Relaxed structures: P41212 TeO2(101) on P4/nmm PbClF(001)

2 cells of TeO2(101) on 5 of PbClF(001), with [010] along [120]; the film is strained by +1.8% and −4.3% in the plane and +1.6% along its normal. The learned potential PET-MAD placed the film on the substrate, for up to three pairs of terminations. DFT then relaxed up to 6 Å on each side of the interface, with the rest of the substrate held and the rest of the film rigid, and the same atoms of each slab alone.

The interface (30 Cl, 30 F, 80 O, 30 Pb and 40 Te atoms), relaxed in r2SCAN+rVV10:
210
Lattice="4.0876 8.1752 0 -8.1752 4.0876 0 0 0 56" pbc="T T F"
Cl -6.126 4.093 7.269
Cl -2.038 4.093 7.269
Cl -6.126 8.18 7.269
Cl -2.038 8.18 7.269
Cl 2.05 8.18 7.269
Pb -0.006 2.035 8.354
Pb -4.094 6.123 8.354
Pb -0.006 6.123 8.354
Pb -4.094 10.211 8.354
Pb -0.006 10.211 8.354
F -2.042 2.047 9.847
F -6.129 6.135 9.847
F -2.042 6.135 9.847
F 2.046 6.135 9.847
F -2.042 10.223 9.847
F 0.001 0.006 9.851
F -4.086 4.093 9.851
F 0.001 4.093 9.851
F -4.086 8.181 9.851
F 0.001 8.181 9.851
Pb -6.131 4.089 11.333
Pb -2.044 4.089 11.333
Pb 2.044 4.089 11.333
Pb -2.044 8.177 11.333
Pb 2.044 8.177 11.333
Cl -4.088 2.044 12.4
Cl 0 2.044 12.4
Cl -4.088 6.131 12.4
Cl 0 6.131 12.4
Cl -4.088 10.219 12.4
Cl -6.131 4.088 14.541
Cl -2.044 4.088 14.541
Cl 2.044 4.088 14.541
Cl -2.044 8.175 14.541
Cl 2.044 8.175 14.541
Pb -4.088 2.044 15.586
Pb 0 2.044 15.586
Pb -4.088 6.131 15.586
Pb 0 6.131 15.586
Pb -4.088 10.219 15.586
F 0 0 17.067
F -2.044 2.044 17.067
F -4.088 4.088 17.067
F 0 4.088 17.067
F -6.131 6.131 17.067
F -2.044 6.131 17.067
F 2.044 6.131 17.067
F -4.088 8.175 17.067
F 0 8.175 17.067
F -2.044 10.219 17.067
Pb -6.131 4.088 18.549
Pb -2.044 4.088 18.549
Pb 2.044 4.088 18.549
Pb -2.044 8.175 18.549
Pb 2.044 8.175 18.549
Cl -4.088 2.044 19.594
Cl 0 2.044 19.594
Cl -4.088 6.131 19.594
Cl 0 6.131 19.594
Cl -4.088 10.219 19.594
Cl -6.131 4.088 21.735
Cl -2.044 4.088 21.735
Cl 2.044 4.088 21.735
Cl -2.044 8.175 21.735
Cl 2.044 8.175 21.735
Pb -4.103 10.207 22.686
Pb -4.012 2.09 22.807
Pb -0.047 2.099 22.837
Pb -4.062 6.106 22.824
Pb -0.048 6.099 22.814
F -4.198 4.084 24.241
F -2.033 6.258 24.241
F -2.032 1.949 24.285
F 0.08 4.106 24.26
F -6.149 6.127 24.314
F 2.013 6.163 24.294
F -4.106 8.177 24.267
F 0.023 8.192 24.322
F 4.079 8.169 24.288
F -2.044 10.215 24.261
Pb -6.106 4.044 25.592
Pb -2.03 8.149 25.626
Pb 1.963 4.159 25.686
Pb 2.067 8.216 25.706
Cl -4.178 10.149 26.72
Cl -3.973 6.21 26.766
Cl 0.01 1.959 27.044
Cl -4.185 2.16 26.995
Cl 0.093 6.153 27.03
Pb -1.992 4.045 27.104
O -5.807 7.545 29.215
O -2.698 4.11 29.316
Te -2.543 10.116 29.449
O -3.707 11.658 29.41
Te -4.872 5.971 29.53
O -0.998 8.444 29.569
O -0.079 4.386 29.842
O 1.879 8.54 29.821
Te -0.485 1.041 30.239
Te 1.569 5.207 30.21
O -5.353 2.85 30.492
O -3.433 6.721 30.481
Te -1.829 4.375 30.946
Te 0.168 8.506 31.003
O -3.577 9.448 30.975
O -5.886 5.5 31.153
O 0.615 6.667 31.303
O -1.395 2.598 31.436
O -0.165 0.28 31.948
O 1.966 4.414 31.878
O -3.634 3.886 32.13
O -1.549 7.787 32.221
Te -3.392 7.979 32.223
Te -5.483 3.948 32.263
Te 0.909 3.279 33.42
Te 2.948 7.355 33.428
O -0.392 4.632 33.491
O 1.623 8.691 33.528
O -5.191 5.501 33.638
O -3.121 9.55 33.615
O -2.6 6.064 34.108
O -0.551 10.164 34.091
Te -2.814 2.389 34.435
Te -0.775 6.489 34.439
O -5.904 8.037 34.535
O -3.861 12.124 34.535
O -0.009 2.588 35.199
O 2.035 6.676 35.199
Te -4.288 5.715 35.282
Te -2.244 9.803 35.282
O -3.573 3.988 35.639
O -1.529 8.076 35.639
O -2.492 1.552 36.102
O -6.044 4.801 36.149
O -0.448 5.639 36.102
O -4 8.888 36.149
Te 0.273 1.049 36.289
Te 2.317 5.137 36.289
Te -1.449 4.434 37.551
O -2.748 5.815 37.637
Te 0.595 8.522 37.551
O -0.704 9.903 37.637
O 0.714 2.555 37.722
O 2.757 6.643 37.722
O -4.933 7.272 38.231
O -2.889 11.359 38.231
Te -5.139 3.579 38.575
O -0.044 5.106 38.641
Te -3.095 7.667 38.575
O 2 9.194 38.641
O -2.324 3.746 39.305
O -0.28 7.833 39.305
Te -6.602 6.872 39.389
Te -4.559 10.96 39.389
O -5.888 5.146 39.745
O -3.844 9.233 39.745
O -4.807 2.709 40.208
O -2.763 6.797 40.208
O -0.183 1.87 40.256
O 1.861 5.958 40.256
Te -2.041 2.207 40.395
Te 0.003 6.294 40.395
Te -3.764 5.591 41.657
O -5.062 6.972 41.743
Te -1.72 9.679 41.657
O -3.018 11.06 41.743
O -1.601 3.712 41.828
O 0.443 7.8 41.828
O 0.928 4.341 42.337
O 2.972 8.429 42.337
Te -7.453 4.737 42.682
O -2.358 6.263 42.748
Te -5.409 8.824 42.682
O -0.314 10.351 42.748
O -4.638 4.903 43.411
O -2.594 8.991 43.411
Te -0.742 3.942 43.495
Te 1.302 8.03 43.495
O 0.008 2.23 43.873
O 2.052 6.318 43.873
O -7.087 3.857 44.318
O -5.043 7.945 44.318
O -2.521 3.085 44.384
O -0.477 7.173 44.384
Te -4.37 3.363 44.511
Te -2.326 7.451 44.511
O 0.806 4.171 45.684
Te -6.179 6.826 45.739
O 2.85 8.259 45.684
Te -4.135 10.914 45.739
O -4.091 4.847 46.048
O -2.048 8.934 46.048
O -1.471 5.042 46.66
O 0.573 9.129 46.66
Te -1.827 1.794 46.929
O -6.888 3.5 46.947
Te 0.217 5.882 46.929
O -4.844 7.588 46.947
O 0.993 2.167 47.474
O 3.037 6.254 47.474
Te -3.292 4.953 47.771
Te -1.248 9.041 47.771
O -2.899 3.138 48.14
O -0.856 7.225 48.14
O -1.116 0.858 48.393
O 0.928 4.945 48.393
Te -7.098 4.665 48.506
Te -5.054 8.753 48.506
O -5.16 4.707 48.65
O -3.116 8.795 48.65

The strained slab of P41212 TeO2(101) alone (80 O and 40 Te atoms), relaxed in r2SCAN+rVV10:
120
Lattice="4.0876 8.1752 0 -8.1752 4.0876 0 0 0 33.6" pbc="T T F"
O -5.782 7.557 7.15
O -3.738 11.644 7.15
Te -4.625 6.014 7.298
Te -2.582 10.101 7.298
O -3.063 4.413 7.386
O -1.019 8.5 7.386
O -0.183 4.387 7.65
O 1.861 8.474 7.65
Te -0.532 1.043 8.012
Te 1.511 5.131 8.012
O -5.372 2.822 8.316
O -3.328 6.91 8.316
Te -1.897 4.414 8.844
O -5.671 5.453 8.839
Te 0.148 8.501 8.844
O -3.627 9.539 8.839
O -1.516 2.578 9.126
O 0.527 6.665 9.126
O -0.138 0.346 9.727
O 1.905 4.434 9.727
O -3.618 3.812 10.094
Te -5.467 3.957 10.067
O -1.573 7.899 10.094
Te -3.422 8.044 10.068
Te 0.886 3.307 11.25
Te 2.93 7.395 11.25
O -0.432 4.643 11.34
O 1.611 8.73 11.34
O -5.212 5.532 11.449
O -3.169 9.619 11.449
O -2.625 6.101 11.926
O -0.58 10.19 11.926
Te -2.841 2.434 12.262
Te -0.798 6.522 12.262
O -7.971 3.986 12.359
O -5.927 8.073 12.359
O -0.032 2.625 13.022
O 2.012 6.713 13.022
Te -4.311 5.752 13.106
Te -2.267 9.839 13.106
O -3.596 4.025 13.462
O -1.552 8.113 13.462
O -2.515 1.589 13.925
O -0.471 5.676 13.925
O -6.067 4.837 13.973
O -4.023 8.925 13.973
Te 0.25 1.086 14.113
Te 2.294 5.174 14.113
Te -1.472 4.471 15.375
Te 0.572 8.558 15.375
O 0.691 2.592 15.545
O -2.771 5.852 15.46
O 2.735 6.679 15.545
O -0.727 9.94 15.46
O -4.956 7.308 16.054
O -2.912 11.396 16.054
Te -5.162 3.616 16.399
Te -3.118 7.704 16.399
O -2.11 1.055 16.465
O -0.066 5.143 16.465
O -2.346 3.782 17.129
O -0.303 7.87 17.129
Te -6.625 6.909 17.212
Te -4.582 10.997 17.212
O -5.91 5.182 17.569
O -3.867 9.27 17.569
O -4.829 2.746 18.032
O -2.786 6.833 18.032
O -0.206 1.907 18.079
O 1.838 5.995 18.079
Te -2.064 2.243 18.219
Te -0.02 6.331 18.219
Te -3.787 5.628 19.481
Te -1.743 9.715 19.481
O -5.085 7.009 19.567
O -3.041 11.097 19.567
O -1.624 3.749 19.652
O 0.42 7.836 19.652
O 0.905 4.378 20.161
O 2.949 8.466 20.161
Te -7.476 4.773 20.505
Te -5.432 8.861 20.505
O -4.425 2.212 20.571
O -2.381 6.3 20.571
O -4.661 4.94 21.235
O -2.617 9.027 21.235
Te -0.765 3.979 21.318
Te 1.279 8.066 21.318
O -0.015 2.267 21.697
O 2.029 6.354 21.697
O -7.11 3.894 22.142
O -5.066 7.981 22.142
O -2.544 3.122 22.208
O -0.5 7.21 22.208
Te -4.393 3.4 22.335
Te -2.349 7.487 22.335
O 0.783 4.208 23.508
O 2.827 8.295 23.508
Te -6.202 6.863 23.562
Te -4.158 10.95 23.562
O -4.114 4.883 23.871
O -2.071 8.971 23.871
O -1.494 5.078 24.484
O 0.55 9.166 24.484
Te -1.85 1.831 24.752
O -6.911 3.537 24.77
Te 0.194 5.918 24.752
O -4.867 7.625 24.77
O 0.971 2.203 25.298
O 3.014 6.291 25.298
Te -3.315 4.99 25.595
Te -1.271 9.078 25.595
O -2.922 3.175 25.964
O -0.878 7.262 25.964
O -1.139 0.894 26.217
O 0.905 4.982 26.217
Te -7.121 4.702 26.33
Te -5.077 8.79 26.33
O -5.183 4.744 26.474
O -3.139 8.832 26.474
